Relaxed structures: NaSbO3/BiGaO3 on LSAT(001)

Each layer is strained to the substrate's lattice, and an alloy is one ordered cell. In a superlattice, the layers' middles were held while the interfaces relaxed.

Bulk BiGaO3, strained in its (001) plane, started from a⁻a⁻c⁺ tilts (BiGaO3), relaxed in r2SCAN:
{"group": "Pnma", "cell": {"a": 5.463, "b": 7.777, "c": 5.463}, "sites": [["Bi", "4c", 0.0401, 0.75, 0.4935], ["Ga", "4a", 0, 0, 0], ["O", "4c", 0.0203, 0.25, 0.0853], ["O", "8d", 0.2062, 0.0425, 0.703]]}

Bulk BiGaO3, strained in its (001) plane, started from a⁻a⁻c⁻ tilts (BiGaO3), relaxed in r2SCAN:
{"group": "Imma", "cell": {"a": 5.463, "b": 7.779, "c": 5.463}, "sites": [["Bi", "4e", 0, 0.25, 0.4772], ["Ga", "4a", 0, 0, 0], ["O", "4e", 0, 0.25, 0.9149], ["O", "8g", 0.25, 0.0533, 0.25]]}

A superlattice of the two layers (11 Bi, 11 Ga, 13 Na, 72 O and 13 Sb atoms), relaxed in r2SCAN:
120
Lattice="5.463 0 0 0 5.463 0 0 0 46.286" pbc="T T T"
O 3.882 1.231 0.41
O 4.286 3.934 0.393
O 0.425 0.15 1.932
Bi 5.409 2.448 1.949
O 2.307 2.863 1.936
Bi 2.741 5.261 1.971
O 3.884 1.189 3.565
O 4.316 3.9 3.6
Ga 5.452 0 3.89
Ga 2.749 2.75 3.928
O 1.142 1.603 4.212
O 1.611 4.339 4.206
Bi 2.691 0.22 5.848
Bi 0.031 2.956 5.826
O 5.006 5.361 5.842
O 3.196 2.624 5.854
O 1.109 1.605 7.447
O 1.623 4.337 7.447
Ga 0 0 7.777
Ga 2.732 2.732 7.777
O 3.84 1.126 8.107
O 4.354 3.858 8.107
O 0.466 0.111 9.721
Bi 5.427 2.512 9.721
O 2.265 2.843 9.721
Bi 2.767 5.244 9.721
O 3.84 1.126 11.335
O 4.354 3.858 11.335
Ga 0 0 11.665
Ga 2.732 2.732 11.665
O 1.109 1.605 11.996
O 1.623 4.337 11.996
Bi 2.696 0.219 13.61
O 3.198 2.62 13.61
Bi 0.036 2.951 13.61
O 4.997 5.352 13.61
O 1.086 1.617 15.229
O 1.617 4.343 15.221
Ga 5.452 5.451 15.539
Ga 2.738 2.741 15.551
O 3.804 1.102 15.86
O 4.329 3.873 15.874
O 0.459 0.126 17.466
Bi 0.01 2.469 17.503
O 2.294 2.829 17.479
Bi 2.772 5.263 17.47
O 3.892 1.155 19.048
O 4.358 3.832 19.227
Ga 0.009 0.022 19.441
Ga 2.725 2.704 19.436
O 1.081 1.62 19.624
O 1.513 4.25 19.776
Bi 0.072 3.011 21.102
Na 2.702 0.169 21.212
O 3.145 2.572 21.407
O 5.019 5.365 21.425
O 1.597 4.298 22.935
O 1.151 1.579 23.003
Sb 5.46 0.004 23.333
Sb 2.763 2.713 23.325
O 3.885 1.141 23.731
O 4.356 3.854 23.675
O 0.509 0.105 25.235
O 2.255 2.87 25.229
Na 5.439 2.528 25.253
Na 2.784 5.255 25.253
O 3.871 1.139 26.796
O 4.342 3.871 26.795
Sb 2.74 2.731 27.143
Sb 0.009 5.461 27.145
O 1.134 1.596 27.482
O 1.612 4.325 27.494
Na 2.696 0.199 29.062
O 3.22 2.606 29.052
Na 0.045 2.929 29.057
O 4.982 5.339 29.051
O 1.126 1.596 30.619
O 1.606 4.328 30.619
Sb 0 0 30.963
Sb 2.732 2.732 30.963
O 3.857 1.135 31.308
O 4.337 3.867 31.308
O 0.48 0.123 32.879
Na 5.423 2.534 32.879
O 2.251 2.854 32.879
Na 2.771 5.265 32.879
O 3.857 1.135 34.45
O 4.337 3.867 34.45
Sb 0 0 34.794
Sb 2.732 2.732 34.794
O 1.126 1.596 35.138
O 1.606 4.328 35.138
Na 2.692 0.198 36.709
O 3.212 2.609 36.709
Na 0.04 2.929 36.709
O 4.983 5.34 36.709
O 1.125 1.587 38.272
O 1.601 4.321 38.269
Sb 2.727 2.726 38.617
Sb 5.462 5.456 38.629
O 3.856 1.131 38.965
O 4.332 3.861 38.964
O 0.48 0.112 40.545
Na 5.414 2.516 40.532
O 2.231 2.849 40.519
Na 2.77 5.255 40.531
O 3.855 1.127 42.087
O 4.329 3.85 42.088
Sb 2.729 2.715 42.419
Sb 5.457 5.447 42.471
O 1.141 1.578 42.801
O 1.606 4.297 42.802
Na 2.724 0.172 44.321
O 3.215 2.579 44.342
Na 0.021 2.925 44.329
O 5.003 5.323 44.354
O 1.046 1.732 46.078
O 1.715 4.462 46.074
Ga 0.039 0 46.163
Sb 2.703 2.771 46.205
